Relaxed structures from a DFT study of these cases:
- bulk wurtzite Al0.75Sc0.25N; ordered alloy with zigzag chains of the rarer cation, stress-free
- bulk rock-salt TaC; stress-free
- a shorted capacitor of wurtzite Al0.75Sc0.25N (0001) between C-ended TaC(111) electrodes; 8 cation planes thick, ordered alloy with zigzag chains of the rarer cation, rock-salt TaC strained to fit the film, abrupt single-domain model

They can include metastable forms, forms that only their symmetry keeps from distorting, and reference structures, such as a clean host or a free molecule. Many lattices were held, and may come from another functional. Learned potentials proposed many of the starting structures, and made any amorphous part.

A periodic stack of film and electrode (24 Al, 16 C, 32 N, 8 Sc and 12 Ta atoms), relaxed in r2SCAN+rVV10 with its third lattice vector free:
92
Lattice="6.4267 0 0 -3.2458 5.5843 0 3.1568 1.8293 29.0949" pbc="T T T"
Al -1.588 2.812 0.031
Al 1.615 2.838 0.004
Al 0.02 5.583 0.006
N 4.826 2.803 1.896
N 1.599 2.913 1.85
N 0.078 5.53 1.851
N 3.128 5.552 1.962
Sc 1.627 0.945 2.501
Al 4.842 0.921 2.463
Al 0.008 3.739 2.483
Al 3.199 3.749 2.463
N 4.703 0.995 4.349
N 3.194 3.591 4.349
N -0.02 3.723 4.387
N 1.675 0.972 4.603
Al 1.598 2.821 5.005
Al 4.788 2.781 4.963
Sc 3.117 5.545 4.989
Al -0.002 5.575 5.005
N 4.82 2.799 6.886
N 1.602 2.941 6.876
N 0.105 5.518 6.876
N 3.111 5.541 7.092
Sc 1.669 0.968 7.461
Al 4.805 0.95 7.517
Al 0.003 3.735 7.486
Al 3.206 3.701 7.517
N 4.704 1.006 9.387
N 3.205 3.585 9.387
N -0.02 3.721 9.398
N 1.69 0.98 9.574
Al 1.597 2.818 10.014
Al 4.801 2.788 9.997
Al -0.005 5.573 10.014
Sc 3.137 5.556 9.977
N 4.824 2.801 11.905
N 1.598 2.937 11.884
N 0.099 5.515 11.884
N 3.117 5.544 12.097
Sc 1.676 0.972 12.486
Al 4.801 0.951 12.517
Al 0.003 3.735 12.507
Al 3.205 3.697 12.517
N 4.69 1.009 14.385
N 3.2 3.571 14.385
N -0.024 3.719 14.422
N 1.697 0.984 14.597
Sc 3.13 5.552 14.927
Al 1.599 2.82 15.037
Al 4.79 2.782 15.019
Al -0.001 5.575 15.037
N 4.809 2.793 16.942
N 1.596 2.929 16.912
N 0.092 5.517 16.912
N 3.093 5.53 16.993
Al 3.191 3.731 17.535
Al 6.425 3.732 17.514
Al 1.578 6.507 17.535
Sc 4.809 6.528 17.464
C 3.183 3.715 19.572
C 6.399 3.718 19.563
C 1.558 6.509 19.571
C 4.775 6.508 19.654
Ta 1.584 4.652 20.546
Ta 3.21 1.864 20.563
Ta 6.413 1.865 20.559
Ta 4.795 4.647 20.559
C 1.574 2.787 21.986
C 4.789 2.781 21.985
C -0.043 5.579 21.99
C 3.163 5.574 21.984
Ta 3.173 3.713 23.241
Ta 6.388 3.715 23.23
Ta 1.544 6.506 23.239
Ta 4.764 6.507 23.246
C 3.189 1.85 24.527
C 6.398 1.859 24.51
C 1.56 4.639 24.509
C 4.784 4.636 24.509
Ta 4.806 2.791 25.748
Ta 7.994 2.786 25.745
Ta 3.16 5.573 25.7
Ta 6.379 5.563 25.743
C 3.172 3.736 27.039
C 6.382 3.704 27.04
C 1.579 6.477 27.038
C 4.757 6.498 27.008
Sc 3.195 1.85 28.365
N 4.596 6.401 28.43
N 6.387 3.707 28.534
N 3.172 3.913 28.474
N 1.731 6.396 28.475
